Relaxed surfaces of N3Y5S2 (R-3m)

Miller indices refer to the conventional cell with roughly a = 3.6 Å, c = 45.9 Å. A slab's termination, or an adsorbate's site, needn't be the most stable one. Unless it was free, the lattice is the bulk crystal's, which may come from another functional.

A (1 0 -1 10) slab (12 N, 8 S and 20 Y atoms), relaxed in r2SCAN:
40
Lattice="3.587 0 0 0 18.5021 0 0 0 23.4601" pbc="T T F"
S 1.794 1.97 7.572
S 1.794 12.912 7.578
Y 0 4.164 7.831
Y 0 15.097 7.811
N 1.794 16.674 7.945
N 1.794 5.686 8.03
N 1.794 9.218 8.125
Y 0 10.79 8.1
Y 0 18.386 8.054
Y 0 7.53 8.154
S 0 3.726 10.406
Y 1.794 5.837 10.397
N 0 11.027 10.416
S 0 14.716 10.385
Y 1.794 16.837 10.354
N 0 18.499 10.393
Y 1.794 1.632 10.535
N 0 7.473 10.478
Y 1.794 9.234 10.534
Y 1.794 12.619 10.511
Y 0 0.106 12.925
Y 0 7.622 12.949
Y 0 11.006 12.926
N 1.794 9.213 13.044
N 1.794 12.767 12.982
N 1.794 1.742 13.067
Y 0 3.404 13.106
S 1.794 5.524 13.075
Y 0 14.403 13.064
S 1.794 16.515 13.054
N 0 11.023 15.335
Y 1.794 12.711 15.306
Y 1.794 1.855 15.406
Y 1.794 9.451 15.361
N 0 14.555 15.431
N 0 3.567 15.515
Y 1.794 5.144 15.649
Y 1.794 16.077 15.629
S 0 7.328 15.882
S 0 18.271 15.888

A (10-17) slab (24 N, 16 S and 40 Y atoms), relaxed in r2SCAN:
80
Lattice="7.174 0 0 -1.7935 16.9601 0 0 0 26.5338" pbc="T T F"
Y 1.793 4.239 7.867
S -0.061 9.289 8.242
S 3.649 9.288 8.241
N 0.206 5.726 8.279
N 3.381 5.725 8.279
Y 5.38 6.894 8.333
Y 1.793 7.303 8.532
Y 1.794 11.332 8.789
Y 5.38 11.347 8.818
N 0.01 12.862 9.19
N 3.577 12.858 9.189
S 3.587 16.627 9.316
S 0 16.598 9.386
Y 1.79 14.537 9.51
Y 5.385 14.546 9.51
Y -0.032 1.806 9.762
Y 3.62 1.808 9.763
N 1.794 3.426 10.095
N 5.38 3.254 10.316
Y -0.012 5.147 10.54
Y 3.6 5.147 10.54
N 5.38 6.882 10.704
N 1.793 6.966 10.837
Y -0.034 8.469 11.158
Y 3.621 8.469 11.159
S 1.795 10.562 11.292
S 5.38 10.569 11.322
Y -0.002 12.665 11.586
Y 3.589 12.67 11.583
N 1.794 14.292 11.837
N 5.381 14.293 11.834
Y 0.002 15.908 12.19
Y 3.585 15.918 12.194
S 0.013 1.052 12.314
S 3.575 1.053 12.317
Y 5.381 3.146 12.596
Y 1.794 3.172 12.586
N -0.003 4.733 12.988
N 3.591 4.732 12.988
Y 1.793 6.503 13.252
Y 5.381 6.474 13.282
N 0.003 8.245 13.546
N 3.583 8.245 13.546
Y 1.793 9.832 13.938
Y 5.38 9.805 13.948
S -0.013 11.925 14.22
S 3.599 11.924 14.217
Y 1.796 14.019 14.34
Y 5.378 14.029 14.343
N 0 15.645 14.7
N 3.587 15.645 14.697
Y 0.002 0.313 14.948
Y 3.585 0.307 14.951
S 1.794 2.408 15.212
S 5.379 2.415 15.241
Y 0.034 4.508 15.375
Y 3.553 4.508 15.375
N 5.381 6.011 15.696
N 1.794 6.095 15.83
Y 0.012 7.83 15.994
Y 3.574 7.831 15.994
N 1.794 9.723 16.217
N 5.38 9.551 16.439
Y 0.032 11.171 16.772
Y 3.554 11.169 16.771
Y -0.004 15.391 17.024
Y 3.591 15.401 17.024
S 5.38 13.339 17.148
S 1.794 13.311 17.218
N -0.01 0.116 17.344
N 3.597 0.119 17.345
Y 1.794 1.63 17.716
Y 5.38 1.645 17.745
Y 5.381 5.674 18.002
Y 1.794 6.083 18.201
S 0.061 3.689 18.292
S 3.525 3.689 18.293
N -0.206 7.252 18.255
N 3.793 7.252 18.255
Y 5.381 8.739 18.666
